Relaxed structures: bilayer CrOBr

The layers stand free in vacuum.

One layer alone (2 Br, 2 Cr and 2 O atoms), relaxed in r2SCAN+rVV10:
6
Lattice="3.2812 0 0 0 3.8496 0 0 0 29.16" pbc="T T F"
Br 0 1.925 16.033
Cr 1.641 1.925 17.874
O 1.641 0 18.299
O 0 1.925 19.097
Cr 0 0 19.523
Br 1.641 0 21.364
